Relaxed structures from a DFT study of these cases:
- S in place of one Si atom in the top plane of the Si-terminated tetragonal WSi2(112) surface
- S in place of one Si atom 0.5 Å below the Si-terminated tetragonal WSi2(112) surface
- S in place of one Si atom 2.5 Å below the Si-terminated tetragonal WSi2(112) surface
- S in place of one Si atom 4.4 Å below the Si-terminated tetragonal WSi2(112) surface

They can include metastable forms, forms that only their symmetry keeps from distorting, and reference structures, such as a clean host or a free molecule. Many lattices were held, and may come from another functional. Learned potentials proposed many of the starting structures, and made any amorphous part.

A slab (1 S, 47 Si and 20 W atoms), relaxed in rev-vdW-DF2 with the first 20 atoms held:
68
Lattice="9.1245 0 0 -4.5622 9.0855 0 0 0 24" pbc="T T F"
Si 2.281 3.577 5.5
Si 6.843 3.577 5.5
Si -2.281 8.12 5.5
Si 2.281 8.12 5.5
Si 0 2.423 6.17
Si 4.562 2.423 6.17
Si 0 6.966 6.17
Si 4.562 6.966 6.17
W 2.281 1.302 6.821
W 6.843 1.302 6.821
W -2.281 5.844 6.821
W 2.281 5.844 6.821
Si 0 0.18 7.473
Si 4.562 0.18 7.473
Si 0 4.723 7.473
Si 4.562 4.723 7.473
Si 2.281 3.569 8.143
Si 6.843 3.569 8.143
Si -2.281 8.111 8.143
Si 2.281 8.111 8.143
W -0.003 2.438 8.82
W 4.565 2.44 8.817
W -0.001 6.98 8.819
W 4.562 6.979 8.822
Si 2.279 1.301 9.419
Si 6.843 1.303 9.417
Si -2.282 5.839 9.421
Si 2.28 5.841 9.417
Si 0.002 0.156 10.107
Si 4.561 0.159 10.108
Si 0 4.695 10.112
Si 4.566 4.693 10.112
W 2.284 3.571 10.761
W 6.84 3.567 10.793
W -2.28 8.105 10.767
W 2.28 8.114 10.77
Si -0.006 2.449 11.473
Si 4.566 2.451 11.467
Si -0.001 6.98 11.459
Si 4.56 6.977 11.465
Si 2.275 1.293 12.088
Si 6.85 1.291 12.08
Si -2.275 5.821 12.097
Si 2.281 5.837 12.096
W 0.012 0.149 12.716
W 4.551 0.165 12.717
W 0.004 4.71 12.735
W 4.562 4.698 12.777
Si 2.277 3.544 13.336
Si -2.289 8.09 13.339
Si 6.852 3.546 13.444
Si 2.284 8.1 13.36
Si 4.591 2.4 14.181
Si -0.007 7.008 14.215
Si -0.054 2.471 14.274
Si 4.553 7.023 14.263
W 6.849 1.196 14.595
W 2.251 5.829 14.646
W 2.291 1.272 14.653
W -2.261 5.821 14.699
Si 0.009 0.199 15.34
Si 4.589 0.192 15.331
Si 4.359 4.716 15.334
Si -0.053 4.755 15.385
Si 1.953 3.485 15.818
Si -2.179 8.066 15.832
Si 2.26 8.051 15.891
S 5.981 4.527 16.62

A slab (1 S, 47 Si and 20 W atoms), relaxed in rev-vdW-DF2 with the first 20 atoms held:
68
Lattice="9.1245 0 0 -4.5622 9.0855 0 0 0 24" pbc="T T F"
Si 2.281 3.577 5.5
Si 6.843 3.577 5.5
Si -2.281 8.12 5.5
Si 2.281 8.12 5.5
Si 0 2.423 6.17
Si 4.562 2.423 6.17
Si 0 6.966 6.17
Si 4.562 6.966 6.17
W 2.281 1.302 6.821
W 6.843 1.302 6.821
W -2.281 5.844 6.821
W 2.281 5.844 6.821
Si 0 0.18 7.473
Si 4.562 0.18 7.473
Si 0 4.723 7.473
Si 4.562 4.723 7.473
Si 2.281 3.569 8.143
Si 6.843 3.569 8.143
Si -2.281 8.111 8.143
Si 2.281 8.111 8.143
W -0.002 2.437 8.81
W 4.563 2.436 8.809
W 0.001 6.98 8.812
W 4.562 6.983 8.809
Si 2.28 1.3 9.419
Si 6.845 1.299 9.422
Si -2.282 5.84 9.416
Si 2.28 5.842 9.417
Si 0 0.165 10.14
Si 4.566 0.153 10.111
Si 0 4.693 10.114
Si 4.563 4.697 10.109
W 2.289 3.571 10.75
W 6.836 3.567 10.756
W -2.276 8.106 10.758
W 2.275 8.108 10.773
Si 4.558 6.985 11.44
Si 0.005 2.443 11.475
Si 4.565 2.439 11.459
Si 0 6.988 11.46
Si 2.282 1.296 12.09
Si 6.847 1.294 12.092
Si -2.286 5.833 12.091
Si 2.271 5.844 12.096
W 0 0.165 12.71
W 4.57 0.165 12.74
W -0.007 4.697 12.736
W 4.556 4.714 12.727
Si 2.283 3.534 13.328
Si 6.863 3.538 13.342
Si -2.278 8.117 13.335
Si 2.305 8.115 13.412
Si 4.51 6.968 14.115
Si -0.004 2.35 14.247
Si 4.559 2.442 14.245
Si -0.036 6.98 14.193
W 2.36 1.251 14.647
W 2.254 5.779 14.645
W 6.831 1.26 14.684
W -2.314 5.833 14.655
Si -0.075 4.738 15.33
Si 4.49 4.757 15.344
Si 4.557 0.159 15.385
Si -2.674 8.113 15.726
Si 2.03 3.448 15.788
Si 6.563 3.508 15.809
Si 2.009 7.925 15.934
S 8.049 0.191 16.59

A slab (1 S, 47 Si and 20 W atoms), relaxed in rev-vdW-DF2 with the first 20 atoms held:
68
Lattice="9.1245 0 0 -4.5622 9.0855 0 0 0 24" pbc="T T F"
Si 2.281 3.577 5.5
Si 6.843 3.577 5.5
Si -2.281 8.12 5.5
Si 2.281 8.12 5.5
Si 0 2.423 6.17
Si 4.562 2.423 6.17
Si 0 6.966 6.17
Si 4.562 6.966 6.17
W 2.281 1.302 6.821
W 6.843 1.302 6.821
W -2.281 5.844 6.821
W 2.281 5.844 6.821
Si 0 0.18 7.473
Si 4.562 0.18 7.473
Si 0 4.723 7.473
Si 4.562 4.723 7.473
Si 2.281 3.569 8.143
Si 6.843 3.569 8.143
Si -2.281 8.111 8.143
Si 2.281 8.111 8.143
W 0 2.439 8.824
W 4.562 2.438 8.817
W 0 6.985 8.821
W 4.563 6.985 8.82
Si 2.282 1.303 9.419
Si 6.841 1.303 9.419
Si -2.282 5.845 9.419
Si 2.282 5.845 9.419
Si 0.001 0.156 10.097
Si 4.563 0.157 10.105
Si 0.001 4.699 10.106
Si 4.563 4.699 10.111
W 2.281 3.569 10.768
W 6.845 3.569 10.768
W -2.296 8.121 10.778
W 2.297 8.121 10.777
Si 0 6.994 11.445
Si 0.001 2.444 11.453
Si 4.563 2.443 11.453
Si 4.563 6.995 11.457
Si 2.291 1.292 12.102
Si 6.837 1.292 12.102
Si -2.277 5.839 12.096
Si 2.279 5.838 12.097
W 4.565 0.159 12.726
W 0.001 4.718 12.726
W 4.563 4.704 12.735
W 0.003 0.159 12.831
Si 2.288 3.558 13.358
Si 6.84 3.56 13.36
Si -2.282 8.084 13.373
Si 2.285 8.083 13.369
Si -0.002 2.543 14.162
Si 4.561 2.485 14.235
Si 4.564 6.935 14.18
Si 0.002 7.022 14.2
W 2.259 1.248 14.661
W 6.873 1.247 14.658
W -2.273 5.802 14.666
W 2.279 5.799 14.669
Si 4.564 0.257 15.329
S 0.004 0.236 15.355
Si -0.011 4.721 15.357
Si 4.555 4.705 15.367
Si 2.199 3.471 15.905
Si 6.775 3.474 15.909
Si -2.001 7.972 15.921
Si 1.998 7.974 15.91

A slab (1 S, 47 Si and 20 W atoms), relaxed in rev-vdW-DF2 with the first 20 atoms held:
68
Lattice="9.1245 0 0 -4.5622 9.0855 0 0 0 24" pbc="T T F"
Si 2.281 3.577 5.5
Si 6.843 3.577 5.5
Si -2.281 8.12 5.5
Si 2.281 8.12 5.5
Si 0 2.423 6.17
Si 4.562 2.423 6.17
Si 0 6.966 6.17
Si 4.562 6.966 6.17
W 2.281 1.302 6.821
W 6.843 1.302 6.821
W -2.281 5.844 6.821
W 2.281 5.844 6.821
Si 0 0.18 7.473
Si 4.562 0.18 7.473
Si 0 4.723 7.473
Si 4.562 4.723 7.473
Si 2.281 3.569 8.143
Si 6.843 3.569 8.143
Si -2.281 8.111 8.143
Si 2.281 8.111 8.143
W -0.002 2.435 8.817
W 4.566 2.436 8.813
W 0 6.983 8.814
W 4.563 6.985 8.813
Si 2.282 1.297 9.418
Si 6.842 1.296 9.417
Si -2.28 5.845 9.415
Si 2.28 5.844 9.417
Si 0.004 0.152 10.125
Si 4.562 0.151 10.114
Si 0.002 4.699 10.11
Si 4.561 4.7 10.105
W 2.279 3.565 10.747
W 6.846 3.567 10.759
W -2.282 8.112 10.776
W 2.285 8.114 10.769
Si 0.005 2.436 11.466
Si 4.563 2.44 11.458
Si 0.001 6.996 11.47
Si 4.565 7.001 11.468
Si 2.287 1.284 12.094
Si 6.838 1.288 12.083
Si -2.281 5.827 12.073
Si 2.276 5.843 12.093
W 0.011 4.701 12.717
W 4.55 4.702 12.704
W -0.01 0.162 12.785
W 4.578 0.163 12.75
Si 2.283 3.538 13.327
Si 6.852 3.552 13.346
Si -2.257 8.097 13.429
Si 2.303 8.1 13.401
Si -0.001 2.414 14.234
Si 4.59 2.456 14.221
Si 4.548 6.931 14.194
Si -0.063 6.981 14.216
W 2.344 1.308 14.628
W -2.292 5.765 14.597
W 2.269 5.787 14.644
W 6.831 1.286 14.668
Si -0.046 4.726 15.306
Si 4.511 4.716 15.321
Si 4.508 0.213 15.426
Si -3.965 8.859 15.432
Si 2.143 3.484 15.815
Si 6.65 3.537 15.85
Si 1.882 7.937 15.882
S 7.92 0.301 16.709

A slab (1 S, 47 Si and 20 W atoms), relaxed in rev-vdW-DF2 with the first 20 atoms held:
68
Lattice="9.1245 0 0 -4.5622 9.0855 0 0 0 24" pbc="T T F"
Si 2.281 3.577 5.5
Si 6.843 3.577 5.5
Si -2.281 8.12 5.5
Si 2.281 8.12 5.5
Si 0 2.423 6.17
Si 4.562 2.423 6.17
Si 0 6.966 6.17
Si 4.562 6.966 6.17
W 2.281 1.302 6.821
W 6.843 1.302 6.821
W -2.281 5.844 6.821
W 2.281 5.844 6.821
Si 0 0.18 7.473
Si 4.562 0.18 7.473
Si 0 4.723 7.473
Si 4.562 4.723 7.473
Si 2.281 3.569 8.143
Si 6.843 3.569 8.143
Si -2.281 8.111 8.143
Si 2.281 8.111 8.143
W -0.004 2.442 8.823
W 4.567 2.442 8.822
W 0.001 6.981 8.824
W 4.562 6.981 8.824
Si 2.281 1.306 9.419
Si 6.843 1.305 9.415
Si -2.281 5.847 9.412
Si 2.281 5.841 9.418
Si 0.003 0.156 10.11
Si 4.561 0.156 10.11
Si 0.003 4.699 10.104
Si 4.562 4.699 10.104
W 2.282 3.579 10.779
W 6.844 3.576 10.792
W -2.281 8.128 10.767
W 2.282 8.107 10.773
Si 0.012 2.438 11.456
Si 4.551 2.438 11.456
Si 0.013 6.99 11.469
Si 4.551 6.99 11.469
Si 2.282 1.296 12.112
Si 6.845 1.255 12.057
Si 2.283 5.833 12.108
Si -2.28 5.902 12.054
W -0.003 0.164 12.743
W 4.567 0.165 12.743
W -0.043 4.675 12.743
W 4.609 4.676 12.744
S 6.845 3.606 13.345
Si 2.281 3.551 13.364
Si -2.282 8.103 13.365
Si 2.282 8.094 13.372
Si 0.026 2.446 14.31
Si 4.538 2.446 14.309
Si -0.001 7.014 14.275
Si 4.563 7.01 14.276
W 6.845 1.284 14.634
W -2.279 5.787 14.626
W 2.282 1.25 14.683
W 2.282 5.8 14.661
Si -0.018 0.159 15.361
Si 4.571 0.162 15.366
Si -0.016 4.708 15.37
Si 4.582 4.704 15.371
Si 2.277 3.479 15.901
Si -2.307 8.006 15.899
Si 2.244 8.052 15.91
Si 6.847 3.473 16.058

A slab (1 S, 47 Si and 20 W atoms), relaxed in rev-vdW-DF2 with the first 20 atoms held:
68
Lattice="9.1245 0 0 -4.5622 9.0855 0 0 0 24" pbc="T T F"
Si 2.281 3.577 5.5
Si 6.843 3.577 5.5
Si -2.281 8.12 5.5
Si 2.281 8.12 5.5
Si 0 2.423 6.17
Si 4.562 2.423 6.17
Si 0 6.966 6.17
Si 4.562 6.966 6.17
W 2.281 1.302 6.821
W 6.843 1.302 6.821
W -2.281 5.844 6.821
W 2.281 5.844 6.821
Si 0 0.18 7.473
Si 4.562 0.18 7.473
Si 0 4.723 7.473
Si 4.562 4.723 7.473
Si 2.281 3.569 8.143
Si 6.843 3.569 8.143
Si -2.281 8.111 8.143
Si 2.281 8.111 8.143
W 0 2.448 8.83
W 0 6.976 8.82
W 4.562 6.994 8.82
W 4.562 2.441 8.885
Si 2.268 1.295 9.419
Si 6.856 1.295 9.419
Si -2.275 5.849 9.422
Si 2.273 5.849 9.423
Si 4.563 0.1 10.073
Si 0.001 0.154 10.113
Si 0.001 4.7 10.112
Si 4.563 4.769 10.069
W 2.305 3.557 10.776
W 6.82 3.558 10.776
W -2.28 8.115 10.774
W 2.28 8.115 10.775
S 4.562 2.488 11.446
Si 0.001 2.451 11.47
Si 0 6.997 11.487
Si 4.562 6.985 11.486
Si 2.226 1.279 12.123
Si 6.902 1.279 12.122
Si -2.284 5.834 12.106
Si 2.287 5.834 12.107
W 0.002 0.143 12.734
W 4.564 0.179 12.713
W 4.564 4.626 12.69
W 0.002 4.695 12.722
Si 6.853 3.549 13.387
Si 2.275 3.55 13.386
Si -2.268 8.092 13.371
Si 2.272 8.093 13.373
Si -0.001 7.015 14.242
Si 0 2.473 14.277
Si 4.56 7.054 14.323
Si 4.563 2.488 14.412
W 2.29 1.263 14.669
W 6.841 1.264 14.668
W -2.282 5.809 14.656
W 2.289 5.809 14.658
Si 4.551 0.156 15.332
Si -0.006 4.729 15.349
Si 4.56 4.741 15.33
Si -0.011 0.189 15.37
Si 2.196 3.491 15.928
Si 6.826 3.493 15.933
Si -2.349 8.03 15.92
Si 2.171 8.028 15.922
